Relaxed structures from a DFT study of S on C's site at the Si core of the basal 90° Shockley partial in SiC (P63mc)

They can include metastable forms and reference structures, such as a clean host or a free molecule. Learned potentials proposed many of the starting structures, and made any amorphous part.

The defect in the dipole's cell (C447SSi448, charge +1, net moment 1 μB), relaxed in r2SCAN:
896
Lattice="19.5527 -20.1928 -1.5565 17.7566 20.1928 1.5522 0 0 12.3107" pbc="T T T"
Si 8.974 -2.387 -0.185
C 8.89 -5.504 -0.063
C 17.583 -17.963 -0.011
Si 19.375 -17.341 -0.007
C 19.456 -15.448 -0.009
Si 15.943 -14.791 -0.009
Si 21.245 -14.825 -0.011
C 15.972 -12.902 -0.011
C 21.284 -12.922 -0.014
Si 14.207 -12.272 -0.011
Si 19.513 -12.288 -0.012
Si 24.853 -12.319 -0.021
C 14.205 -10.4 -0.012
C 19.521 -10.395 -0.012
C 24.865 -10.405 -0.016
Si 12.429 -9.789 -0.013
Si 17.741 -9.765 -0.012
Si 23.08 -9.768 -0.014
Si 28.439 -9.782 -0.018
C 12.411 -7.916 -0.019
C 17.719 -7.873 -0.012
C 23.069 -7.856 -0.013
C 28.449 -7.851 -0.012
Si 8.883 -7.353 -0.035
Si 14.17 -7.282 -0.013
Si 19.486 -7.242 -0.011
Si 24.847 -7.242 -0.014
Si 30.243 -7.22 -0.017
C 14.128 -5.405 -0.01
C 19.432 -5.351 -0.01
C 24.824 -5.316 -0.013
C 30.268 -5.292 -0.018
Si 10.644 -4.887 -0.02
Si 26.651 -4.911 0.007
Si 5.411 -4.812 -0.021
Si 15.871 -4.747 -0.008
Si 21.192 -4.708 -0.013
Si 32.096 -4.692 -0.01
C 10.652 -3.057 -0.01
C 5.493 -2.926 -0.018
C 15.769 -2.856 -0.001
C 21.066 -2.811 -0.015
C 32.175 -2.784 -0.013
Si 13.983 -2.254 0.002
Si 3.794 -2.238 0.011
Si 19.245 -2.193 -0.008
Si 30.405 -2.097 -0.024
Si 24.296 -1.99 -0.008
C 13.78 -0.366 0.026
C 19.042 -0.307 -0.004
C 36.016 -0.303 -0.003
S 26.576 -2.704 0.118
C 4.057 -0.346 0.072
Si 5.934 0.242 0.123
Si 11.987 0.228 0.07
Si 27.16 0.531 0.378
Si 9.404 0.202 1.201
C 8.073 -3.028 1.362
Si 25.071 0.526 1.406
C 8.966 2.093 1.413
C 20.234 -17.979 1.535
C 22.121 -15.467 1.529
C 16.809 -15.43 1.529
Si 23.921 -14.855 1.522
Si 18.587 -14.807 1.528
C 13.327 -12.879 1.529
C 18.624 -12.911 1.527
C 23.954 -12.942 1.521
Si 16.858 -12.279 1.527
Si 22.178 -12.299 1.525
C 11.549 -10.409 1.527
C 16.86 -10.397 1.527
C 22.191 -10.397 1.527
C 27.542 -10.417 1.522
Si 9.772 -9.806 1.524
Si 15.084 -9.775 1.527
Si 20.407 -9.764 1.527
Si 25.761 -9.771 1.525
C 9.765 -7.942 1.512
C 15.062 -7.892 1.525
C 20.39 -7.862 1.528
C 25.764 -7.844 1.528
Si 11.529 -7.324 1.526
Si 16.822 -7.256 1.528
Si 22.163 -7.23 1.527
Si 27.563 -7.24 1.547
C 6.258 -5.456 1.516
C 11.508 -5.464 1.529
C 16.77 -5.37 1.53
C 22.12 -5.331 1.524
Si 8.03 -4.877 1.457
Si 13.24 -4.787 1.529
Si 18.521 -4.725 1.53
Si 23.888 -4.681 1.531
Si 29.407 -4.673 1.54
C 2.893 -2.871 1.542
C 13.165 -2.896 1.54
C 18.404 -2.831 1.534
C 23.74 -2.778 1.547
Si 6.374 -2.359 1.526
Si 11.394 -2.311 1.525
Si 16.6 -2.214 1.541
Si 21.888 -2.16 1.538
Si 33.137 -2.171 1.531
C 21.67 -0.278 1.53
C 33.367 -0.279 1.506
Si 19.87 0.34 1.543
Si 35.171 0.339 1.527
Si 29.96 0.424 1.54
C 14.377 2.178 1.549
C 19.711 2.229 1.543
Si 5.183 2.794 1.544
Si 10.751 2.754 1.515
Si 16.146 2.824 1.545
Si 21.45 2.883 1.544
Si 31.868 2.904 1.548
C 5.249 4.695 1.535
C 10.687 4.657 1.53
C 16.064 4.714 1.542
C 21.388 4.761 1.548
C 31.924 4.785 1.546
Si 7.057 5.302 1.508
Si 12.469 5.312 1.539
Si 17.833 5.359 1.543
C 7.078 7.224 1.526
C 12.445 7.223 1.54
C 17.797 7.253 1.544
C 23.117 7.287 1.548
C 28.425 7.323 1.544
Si 10.657 7.845 1.537
Si 16.013 7.87 1.543
Si 21.339 7.892 1.545
Si 26.65 7.919 1.549
C 10.662 9.764 1.541
C 16.008 9.765 1.544
C 21.329 9.768 1.543
C 26.644 9.778 1.539
Si 14.232 10.399 1.544
Si 19.559 10.398 1.544
Si 24.867 10.385 1.541
C 14.255 12.307 1.547
C 19.574 12.288 1.545
C 24.866 12.251 1.536
Si 16.046 12.928 1.547
Si 21.349 12.9 1.543
C 21.392 14.781 1.544
C 27.577 -5.313 1.562
C 29.512 -2.764 1.562
C 11.153 -0.422 1.591
C 1.348 -0.316 1.552
C 16.384 -0.329 1.558
Si 3.156 0.302 1.569
Si 14.563 0.285 1.582
C 3.355 2.194 1.552
C 30.093 2.302 1.565
C 24.91 2.38 1.552
Si 26.66 2.996 1.606
C 26.663 4.847 1.575
Si 23.141 5.41 1.553
Si 28.425 5.461 1.55
C 16.101 14.823 1.55
Si 17.899 15.45 1.55
C 18.011 17.346 1.557
Si 16.267 17.995 1.554
C 6.746 -0.523 1.758
C 28.187 -0.187 1.771
Si 27.851 -1.998 1.854
C 8.277 -0.528 2.472
Si 8.808 -2.358 2.906
Si 8.883 -7.339 3.046
C 8.879 -5.48 3.02
Si 10.617 -4.832 3.049
Si 24.675 -2.099 3.042
C 24.394 -0.23 3.002
C 30.835 -0.243 3.029
Si 7.942 2.715 2.971
C 7.954 4.639 3.026
C 17.579 -17.962 3.069
Si 19.371 -17.34 3.071
C 19.454 -15.447 3.068
Si 15.952 -14.778 3.069
Si 21.243 -14.823 3.067
C 15.978 -12.895 3.068
C 21.283 -12.921 3.064
Si 14.209 -12.274 3.069
Si 19.511 -12.288 3.066
Si 24.855 -12.319 3.058
C 14.207 -10.403 3.067
C 19.52 -10.395 3.066
C 24.867 -10.404 3.063
Si 12.432 -9.793 3.065
Si 17.741 -9.766 3.067
Si 23.085 -9.76 3.064
Si 28.439 -9.779 3.067
C 12.418 -7.926 3.059
C 17.719 -7.873 3.067
C 28.454 -7.851 3.081
C 23.078 -7.844 3.064
Si 14.172 -7.283 3.063
Si 19.486 -7.242 3.067
Si 24.859 -7.205 3.066
Si 30.246 -7.218 3.078
C 14.131 -5.406 3.063
C 19.434 -5.351 3.067
C 24.836 -5.282 3.063
C 30.275 -5.296 3.088
Si 5.412 -4.818 3.065
Si 15.87 -4.746 3.069
Si 21.195 -4.706 3.067
Si 32.105 -4.703 3.079
Si 26.629 -4.633 3.079
C 5.498 -2.941 3.073
C 10.574 -2.937 3.055
C 15.765 -2.853 3.077
C 21.063 -2.812 3.075
C 32.215 -2.807 3.089
C 26.595 -2.685 3.096
Si 3.789 -2.248 3.081
Si 13.974 -2.248 3.085
Si 19.245 -2.194 3.076
Si 30.474 -2.106 3.102
C 3.975 -0.35 3.111
C 13.694 -0.366 3.139
C 19.033 -0.312 3.074
C 36.007 -0.301 3.078
Si 5.768 0.239 3.146
Si 0.511 0.322 3.095
Si 17.235 0.314 3.086
Si 22.533 0.373 3.051
Si 32.581 0.369 3.061
C 6.069 2.13 3.067
C 11.659 2.119 3.086
C 17.062 2.207 3.082
C 22.346 2.256 3.079
C 32.716 2.26 3.081
Si 2.49 2.83 3.094
Si 13.449 2.781 3.089
Si 18.814 2.849 3.08
Si 24.065 2.934 3.1
Si 34.492 2.875 3.08
Si 29.282 3.011 3.1
C 13.375 4.68 3.08
C 18.736 4.735 3.082
C 24.028 4.803 3.1
C 29.301 4.857 3.086
Si 9.759 5.274 3.064
Si 15.154 5.335 3.082
Si 20.494 5.382 3.085
Si 25.779 5.449 3.109
Si 31.073 5.442 3.085
C 9.759 7.203 3.074
C 15.122 7.238 3.082
C 20.461 7.268 3.084
C 25.769 7.313 3.092
Si 7.979 7.852 3.069
Si 13.334 7.856 3.081
Si 18.681 7.881 3.083
Si 23.992 7.907 3.087
Si 29.31 7.922 3.083
C 13.335 9.764 3.083
C 18.672 9.767 3.082
C 23.983 9.772 3.081
Si 11.558 10.41 3.081
Si 16.9 10.399 3.083
Si 22.211 10.393 3.082
C 11.574 12.338 3.085
C 16.921 12.298 3.085
C 22.218 12.272 3.081
Si 13.374 12.946 3.085
Si 18.703 12.918 3.085
Si 23.991 12.869 3.074
C 13.419 14.85 3.087
C 18.757 14.808 3.088
Si 20.543 15.428 3.085
Si 15.233 15.466 3.089
C 15.339 17.365 3.09
Si 18.918 17.98 3.096
Si 11.816 0.218 3.187
C 27.527 2.393 3.158
Si 27.887 0.601 3.483
Si 8.339 0.211 4.293
C 8.058 -3.008 4.496
Si 29.985 0.549 4.488
C 8.795 2.079 4.503
C 20.234 -17.978 4.609
C 22.12 -15.465 4.604
C 16.806 -15.433 4.608
Si 23.92 -14.852 4.597
Si 18.586 -14.808 4.608
C 13.323 -12.887 4.608
C 18.624 -12.912 4.606
C 23.953 -12.94 4.596
Si 16.857 -12.279 4.607
Si 22.179 -12.297 4.602
C 11.55 -10.409 4.604
C 16.86 -10.396 4.606
C 22.192 -10.394 4.603
C 27.54 -10.417 4.599
Si 9.773 -9.807 4.599
Si 15.084 -9.773 4.605
Si 20.409 -9.761 4.604
Si 25.762 -9.76 4.601
C 9.765 -7.944 4.584
C 15.062 -7.89 4.604
C 20.394 -7.858 4.605
C 25.765 -7.831 4.604
Si 11.528 -7.322 4.589
Si 16.822 -7.255 4.605
Si 22.169 -7.223 4.604
Si 27.551 -7.191 4.612
C 6.258 -5.462 4.598
C 11.506 -5.459 4.582
C 16.77 -5.37 4.607
C 22.127 -5.322 4.603
C 27.545 -5.25 4.621
Si 8.022 -4.868 4.556
Si 13.246 -4.798 4.603
Si 18.522 -4.725 4.608
Si 23.902 -4.666 4.604
Si 29.352 -4.613 4.612
C 2.896 -2.865 4.622
C 13.178 -2.918 4.612
C 18.402 -2.833 4.613
C 23.812 -2.762 4.591
C 29.355 -2.631 4.611
Si 11.412 -2.365 4.625
Si 6.378 -2.3 4.609
Si 16.602 -2.216 4.617
Si 21.94 -2.165 4.6
Si 33.153 -2.173 4.619
C 1.364 -0.317 4.643
C 16.398 -0.33 4.624
C 21.683 -0.289 4.58
C 33.372 -0.28 4.614
Si 14.588 0.287 4.64
Si 19.88 0.332 4.602
Si 35.171 0.34 4.622
Si 25.108 0.398 4.601
C 3.369 2.188 4.635
C 14.393 2.18 4.623
C 19.713 2.224 4.616
C 24.953 2.291 4.633
C 30.147 2.397 4.628
Si 10.681 2.682 4.598
Si 5.204 2.78 4.628
Si 16.154 2.826 4.621
Si 21.454 2.872 4.618
Si 31.898 2.943 4.623
C 10.654 4.617 4.61
C 5.256 4.685 4.615
C 16.069 4.715 4.62
C 21.389 4.755 4.622
C 31.943 4.812 4.622
Si 7.064 5.289 4.587
Si 12.451 5.292 4.616
Si 17.836 5.36 4.621
Si 23.137 5.421 4.628
Si 28.425 5.454 4.635
C 7.08 7.217 4.604
C 12.437 7.212 4.618
C 17.798 7.254 4.621
C 23.113 7.293 4.625
C 28.425 7.319 4.625
Si 10.655 7.846 4.614
Si 16.014 7.87 4.62
Si 21.338 7.894 4.623
Si 26.65 7.918 4.628
C 10.663 9.765 4.619
C 16.009 9.765 4.621
C 21.328 9.77 4.621
C 26.643 9.776 4.617
Si 14.233 10.402 4.621
Si 19.558 10.398 4.622
Si 24.868 10.387 4.618
C 14.255 12.31 4.623
C 19.573 12.288 4.623
C 24.867 12.256 4.612
Si 16.046 12.929 4.624
Si 21.348 12.899 4.621
C 16.101 14.825 4.627
C 21.391 14.779 4.622
Si 17.899 15.451 4.628
C 18.011 17.349 4.634
Si 16.265 17.996 4.633
Si 27.389 -2.053 4.703
C 6.594 -0.404 4.688
Si 3.184 0.297 4.668
Si 26.663 2.987 4.682
C 26.66 4.841 4.653
C 11.021 -0.535 4.835
C 26.889 -0.226 4.805
C 9.481 -0.556 5.513
Si 8.973 -2.387 5.97
C 17.583 -17.964 6.144
Si 19.374 -17.341 6.148
C 19.456 -15.448 6.146
Si 15.941 -14.793 6.146
Si 21.245 -14.824 6.144
C 15.97 -12.904 6.145
C 21.284 -12.921 6.142
Si 14.206 -12.273 6.145
Si 19.513 -12.288 6.143
Si 24.853 -12.315 6.134
C 14.205 -10.401 6.143
C 19.521 -10.395 6.143
C 24.866 -10.4 6.139
Si 12.429 -9.789 6.142
Si 17.742 -9.764 6.144
Si 23.084 -9.758 6.141
Si 28.436 -9.771 6.137
C 12.411 -7.916 6.136
C 17.721 -7.872 6.144
C 23.078 -7.844 6.143
C 28.447 -7.838 6.143
Si 8.883 -7.353 6.121
Si 14.169 -7.282 6.143
Si 19.488 -7.24 6.144
Si 24.858 -7.201 6.143
Si 30.242 -7.214 6.138
C 8.89 -5.504 6.092
C 14.128 -5.406 6.145
C 19.435 -5.349 6.145
C 24.832 -5.285 6.148
C 30.269 -5.293 6.135
Si 10.644 -4.887 6.136
Si 5.411 -4.812 6.135
Si 15.87 -4.748 6.147
Si 21.198 -4.704 6.142
Si 32.093 -4.693 6.146
C 10.652 -3.057 6.146
C 5.493 -2.926 6.137
C 21.082 -2.809 6.14
C 32.177 -2.785 6.142
Si 19.257 -2.194 6.147
Si 30.396 -2.107 6.132
C 24.228 -0.257 6.103
C 30.653 -0.215 6.088
Si 22.48 0.357 6.128
Si 32.51 0.375 6.131
C 11.686 2.12 6.141
Si 7.953 2.719 6.09
C 7.958 4.642 6.125
Si 9.759 5.278 6.144
Si 7.978 7.854 6.146
Si 26.623 -4.627 6.181
C 15.767 -2.857 6.154
C 26.566 -2.69 6.246
Si 13.982 -2.254 6.157
Si 3.794 -2.238 6.167
Si 24.635 -2.107 6.164
C 13.779 -0.367 6.181
C 4.057 -0.346 6.228
C 19.048 -0.31 6.152
C 36.019 -0.303 6.154
Si 11.986 0.228 6.225
Si 0.506 0.324 6.17
Si 17.232 0.313 6.165
C 6.1 2.139 6.184
C 17.062 2.205 6.162
C 22.339 2.25 6.152
C 32.703 2.258 6.16
C 27.513 2.36 6.231
Si 2.488 2.833 6.168
Si 13.461 2.793 6.152
Si 18.817 2.845 6.158
Si 24.058 2.941 6.155
Si 34.487 2.87 6.161
Si 29.269 2.954 6.181
C 13.38 4.687 6.155
C 18.737 4.732 6.159
C 24.024 4.807 6.16
C 29.292 4.824 6.172
Si 15.157 5.338 6.156
Si 20.496 5.377 6.161
Si 25.778 5.45 6.184
Si 31.064 5.429 6.162
C 9.759 7.206 6.151
C 15.123 7.24 6.158
C 20.462 7.265 6.161
C 25.768 7.314 6.169
Si 13.335 7.856 6.156
Si 18.682 7.88 6.16
Si 23.992 7.907 6.164
Si 29.31 7.923 6.161
C 13.337 9.762 6.158
C 18.673 9.767 6.16
C 23.983 9.772 6.158
Si 11.56 10.407 6.159
Si 16.9 10.399 6.161
Si 22.211 10.393 6.159
C 11.582 12.326 6.164
C 16.922 12.298 6.163
C 22.218 12.271 6.158
Si 13.378 12.943 6.166
Si 18.703 12.919 6.162
Si 23.992 12.867 6.153
C 13.427 14.844 6.171
C 18.758 14.809 6.165
Si 20.544 15.43 6.164
Si 15.237 15.464 6.169
C 15.35 17.363 6.174
Si 18.921 17.98 6.176
Si 5.934 0.242 6.279
Si 27.162 0.549 6.532
Si 9.404 0.202 7.356
C 8.073 -3.028 7.518
Si 8.03 -4.877 7.613
Si 25.071 0.541 7.559
C 8.966 2.093 7.568
C 20.234 -17.98 7.69
C 22.121 -15.467 7.684
C 16.807 -15.431 7.684
Si 23.921 -14.855 7.676
Si 18.586 -14.807 7.683
C 13.326 -12.881 7.685
C 18.624 -12.911 7.682
C 23.954 -12.942 7.675
Si 16.857 -12.28 7.682
Si 22.179 -12.298 7.679
C 11.549 -10.409 7.682
C 16.86 -10.397 7.681
C 22.191 -10.395 7.68
C 27.54 -10.418 7.673
Si 9.772 -9.806 7.68
Si 15.084 -9.775 7.682
Si 20.408 -9.762 7.682
Si 25.762 -9.763 7.677
C 9.765 -7.942 7.667
C 15.062 -7.893 7.68
C 20.392 -7.861 7.683
C 25.765 -7.834 7.681
Si 11.529 -7.324 7.681
Si 16.822 -7.256 7.683
Si 22.166 -7.227 7.681
Si 27.555 -7.202 7.683
C 6.258 -5.456 7.671
C 11.508 -5.464 7.684
C 16.77 -5.371 7.685
C 22.119 -5.329 7.682
C 27.565 -5.277 7.696
Si 13.239 -4.787 7.684
Si 18.521 -4.725 7.683
Si 23.889 -4.674 7.682
Si 29.395 -4.664 7.685
C 2.894 -2.871 7.698
C 13.164 -2.897 7.696
C 18.402 -2.832 7.683
C 23.773 -2.778 7.688
C 29.465 -2.762 7.687
Si 6.374 -2.359 7.682
Si 11.393 -2.312 7.681
Si 16.6 -2.215 7.693
Si 21.928 -2.168 7.682
Si 33.135 -2.173 7.683
Si 27.675 -2.092 7.732
C 11.153 -0.422 7.747
C 1.349 -0.317 7.708
C 16.383 -0.33 7.711
C 21.686 -0.288 7.684
C 33.368 -0.281 7.661
Si 3.156 0.302 7.724
Si 14.562 0.285 7.737
Si 19.882 0.334 7.694
Si 35.171 0.338 7.683
Si 29.933 0.401 7.683
C 3.355 2.193 7.707
C 14.377 2.178 7.704
C 19.718 2.225 7.696
C 30.083 2.291 7.718
C 24.905 2.391 7.709
Si 5.184 2.794 7.7
Si 10.75 2.754 7.67
Si 16.147 2.823 7.699
Si 21.46 2.872 7.694
Si 31.861 2.898 7.702
C 5.249 4.695 7.69
C 10.687 4.657 7.685
C 16.064 4.713 7.697
C 21.392 4.754 7.7
C 31.921 4.781 7.701
C 26.662 4.851 7.732
Si 7.056 5.302 7.663
Si 12.468 5.313 7.694
Si 17.834 5.358 7.697
Si 23.142 5.411 7.706
Si 28.424 5.463 7.706
C 7.077 7.224 7.681
C 12.444 7.224 7.696
C 17.797 7.253 7.698
C 23.117 7.287 7.703
C 28.425 7.325 7.7
Si 10.656 7.847 7.692
Si 16.013 7.87 7.698
Si 21.34 7.892 7.7
Si 26.65 7.919 7.705
C 10.66 9.767 7.696
C 16.009 9.764 7.699
C 21.329 9.768 7.698
C 26.644 9.778 7.695
Si 14.233 10.399 7.699
Si 19.559 10.398 7.699
Si 24.867 10.385 7.696
C 14.257 12.306 7.702
C 19.574 12.288 7.701
C 24.866 12.251 7.691
Si 16.047 12.928 7.703
Si 21.349 12.9 7.698
C 16.103 14.823 7.706
C 21.392 14.781 7.699
Si 17.9 15.449 7.706
C 18.014 17.346 7.713
Si 16.27 17.995 7.711
Si 26.656 3 7.76
C 6.746 -0.524 7.914
C 28.157 -0.237 7.891
C 8.277 -0.528 8.627
Si 8.808 -2.359 9.061
Si 7.942 2.715 9.127
C 17.577 -17.963 9.223
Si 19.37 -17.34 9.226
C 19.453 -15.448 9.223
Si 15.951 -14.78 9.224
Si 21.242 -14.824 9.221
C 15.977 -12.896 9.223
C 21.282 -12.921 9.218
Si 14.209 -12.275 9.224
Si 19.511 -12.288 9.221
Si 24.855 -12.32 9.211
C 14.207 -10.403 9.222
C 19.52 -10.396 9.221
C 24.867 -10.405 9.215
Si 12.432 -9.794 9.22
Si 17.741 -9.766 9.221
Si 23.084 -9.762 9.218
Si 28.44 -9.782 9.211
C 12.418 -7.926 9.215
C 17.718 -7.874 9.221
C 28.454 -7.857 9.213
C 23.077 -7.846 9.22
Si 8.883 -7.34 9.201
Si 14.172 -7.283 9.218
Si 19.485 -7.242 9.221
Si 24.858 -7.209 9.219
Si 30.245 -7.221 9.225
C 8.879 -5.48 9.175
C 14.131 -5.406 9.218
C 19.431 -5.352 9.223
C 24.833 -5.287 9.221
C 30.273 -5.3 9.234
Si 5.412 -4.818 9.221
Si 10.617 -4.832 9.204
Si 15.87 -4.746 9.224
Si 21.191 -4.708 9.219
Si 32.102 -4.703 9.228
Si 26.626 -4.643 9.216
C 5.499 -2.941 9.229
C 10.574 -2.937 9.211
C 15.765 -2.853 9.231
C 21.059 -2.815 9.21
C 32.2 -2.807 9.233
C 26.579 -2.702 9.207
Si 3.789 -2.248 9.237
Si 13.974 -2.248 9.239
Si 19.242 -2.195 9.221
Si 24.673 -2.106 9.189
Si 30.448 -2.111 9.209
C 19.031 -0.312 9.222
C 36.006 -0.301 9.234
C 24.404 -0.23 9.158
C 30.824 -0.249 9.174
Si 17.234 0.314 9.237
Si 22.536 0.372 9.205
Si 32.572 0.365 9.21
C 6.069 2.13 9.223
C 11.659 2.119 9.241
C 17.062 2.207 9.235
C 22.345 2.255 9.239
C 32.712 2.257 9.235
Si 2.49 2.83 9.249
Si 13.449 2.781 9.244
Si 18.814 2.849 9.231
Si 34.489 2.873 9.234
C 7.954 4.639 9.181
C 13.375 4.68 9.235
C 18.736 4.735 9.235
C 29.299 4.853 9.241
Si 9.758 5.274 9.219
Si 15.154 5.335 9.237
Si 20.494 5.382 9.236
Si 31.071 5.439 9.239
C 9.759 7.204 9.229
C 15.122 7.238 9.237
C 20.461 7.268 9.237
C 25.769 7.313 9.248
Si 7.978 7.853 9.222
Si 13.335 7.856 9.236
Si 18.681 7.881 9.237
Si 23.992 7.907 9.242
Si 29.31 7.921 9.239
C 13.335 9.764 9.238
C 18.673 9.767 9.238
C 23.983 9.772 9.236
Si 11.558 10.41 9.235
Si 16.9 10.399 9.238
Si 22.211 10.393 9.237
C 11.576 12.336 9.237
C 16.922 12.297 9.241
C 22.218 12.272 9.236
Si 13.375 12.946 9.239
Si 18.703 12.918 9.24
Si 23.991 12.869 9.229
C 13.42 14.848 9.241
C 18.758 14.808 9.244
Si 20.544 15.428 9.241
Si 15.232 15.465 9.244
C 15.34 17.365 9.245
C 3.975 -0.35 9.266
C 13.694 -0.366 9.294
Si 5.768 0.239 9.302
Si 11.816 0.218 9.342
Si 0.51 0.322 9.251
C 27.522 2.385 9.307
Si 24.06 2.942 9.256
Si 29.278 3.005 9.252
C 24.026 4.809 9.256
Si 25.78 5.449 9.265
Si 18.919 17.98 9.252
Si 27.88 0.584 9.596
Si 8.339 0.211 10.448
Si 27.531 -1.982 10.622
Si 29.975 0.544 10.631
C 9.766 -7.945 10.74
Si 11.528 -7.322 10.745
Si 27.56 -7.24 10.745
C 11.507 -5.458 10.737
C 27.56 -5.304 10.747
Si 8.022 -4.868 10.712
C 8.058 -3.008 10.651
C 23.763 -2.768 10.724
C 29.373 -2.644 10.75
Si 21.891 -2.161 10.741
C 21.664 -0.284 10.729
C 8.795 2.079 10.658
Si 7.064 5.288 10.742
C 20.233 -17.978 10.764
Si 22.04 -17.36 10.767
C 22.12 -15.465 10.759
C 16.806 -15.433 10.763
Si 23.92 -14.853 10.751
Si 18.586 -14.808 10.763
C 13.323 -12.888 10.764
C 18.624 -12.912 10.761
C 23.953 -12.941 10.751
Si 16.857 -12.28 10.762
Si 22.178 -12.3 10.756
C 11.55 -10.409 10.759
C 16.86 -10.396 10.761
C 22.19 -10.398 10.757
C 27.542 -10.42 10.751
Si 9.773 -9.807 10.755
Si 15.084 -9.773 10.76
Si 20.407 -9.763 10.759
Si 25.761 -9.773 10.753
C 15.061 -7.89 10.759
C 20.391 -7.861 10.76
C 25.763 -7.847 10.756
Si 16.821 -7.256 10.76
Si 22.164 -7.229 10.758
C 6.259 -5.462 10.753
C 16.769 -5.371 10.762
C 22.122 -5.327 10.76
Si 13.246 -4.798 10.758
Si 18.52 -4.725 10.762
Si 23.892 -4.678 10.751
Si 29.361 -4.634 10.758
C 2.895 -2.865 10.777
C 13.179 -2.918 10.767
C 18.402 -2.832 10.764
Si 11.413 -2.365 10.781
Si 6.378 -2.3 10.764
Si 16.601 -2.215 10.77
Si 33.143 -2.173 10.765
C 6.594 -0.404 10.843
C 1.364 -0.317 10.798
C 16.397 -0.329 10.777
C 33.365 -0.281 10.766
Si 3.184 0.297 10.823
Si 14.588 0.287 10.794
Si 19.866 0.337 10.751
Si 35.167 0.34 10.775
Si 25.102 0.414 10.752
C 3.369 2.188 10.791
C 14.393 2.18 10.777
C 19.707 2.227 10.77
C 24.947 2.3 10.787
C 30.142 2.391 10.78
Si 10.681 2.681 10.753
Si 5.204 2.779 10.783
Si 16.154 2.827 10.775
Si 21.444 2.883 10.769
Si 31.895 2.94 10.776
Si 26.664 2.979 10.838
C 10.654 4.617 10.765
C 5.256 4.685 10.77
C 16.069 4.715 10.774
C 21.386 4.762 10.774
C 26.661 4.835 10.809
C 31.941 4.81 10.776
Si 12.452 5.292 10.771
Si 17.836 5.36 10.774
Si 23.135 5.422 10.783
Si 28.425 5.451 10.79
C 7.08 7.217 10.758
C 12.437 7.212 10.773
C 17.798 7.254 10.776
C 23.113 7.294 10.781
C 28.426 7.317 10.78
Si 10.656 7.845 10.769
Si 16.014 7.87 10.775
Si 21.337 7.894 10.777
Si 26.651 7.917 10.784
C 10.663 9.763 10.772
C 16.008 9.765 10.776
C 21.327 9.77 10.776
C 26.644 9.776 10.772
Si 14.233 10.401 10.776
Si 19.558 10.398 10.777
Si 24.868 10.387 10.773
C 14.255 12.31 10.779
C 19.573 12.287 10.778
C 24.868 12.256 10.768
Si 16.046 12.929 10.779
Si 21.348 12.899 10.776
C 16.101 14.824 10.782
C 21.391 14.779 10.778
Si 17.899 15.451 10.783
C 18.01 17.349 10.789
Si 16.263 17.995 10.787
C 11.022 -0.535 10.991
C 26.886 -0.233 10.954
C 9.481 -0.556 11.668
C 24.169 -0.18 12.246
C 30.645 -0.211 12.243
Si 7.953 2.719 12.245
Si 0.505 0.323 12.324
Si 17.228 0.315 12.32
Si 22.427 0.401 12.278
Si 32.51 0.377 12.284
C 6.1 2.139 12.339
C 11.686 2.12 12.296
C 17.059 2.207 12.317
C 22.318 2.277 12.308
C 32.702 2.259 12.314
Si 13.461 2.793 12.308
Si 18.813 2.848 12.313
Si 24.053 2.94 12.312
Si 34.487 2.871 12.315
Si 29.271 2.951 12.335
C 7.958 4.642 12.28
C 13.38 4.687 12.31
C 18.736 4.734 12.314
C 24.023 4.806 12.317
C 29.293 4.82 12.327
Si 9.759 5.277 12.299
Si 15.158 5.338 12.312
Si 20.494 5.381 12.316
Si 25.779 5.447 12.339
Si 31.064 5.428 12.317
C 9.76 7.205 12.306
C 15.124 7.24 12.313
C 20.461 7.267 12.317
C 25.768 7.312 12.324
Si 7.979 7.851 12.3
Si 13.335 7.855 12.311
Si 18.681 7.881 12.316
Si 23.992 7.907 12.32
Si 29.31 7.922 12.316
C 13.336 9.762 12.313
C 18.672 9.767 12.316
C 23.984 9.772 12.313
Si 11.56 10.405 12.313
Si 16.9 10.399 12.316
Si 22.211 10.392 12.314
C 11.579 12.327 12.317
C 16.921 12.298 12.318
C 22.218 12.271 12.314
Si 13.376 12.944 12.32
Si 18.703 12.919 12.318
Si 23.992 12.866 12.309
C 13.424 14.846 12.324
C 18.757 14.809 12.32
Si 20.544 15.43 12.319
Si 15.234 15.465 12.323
C 15.343 17.364 12.327
Si 18.92 17.98 12.331
C 27.515 2.345 12.389
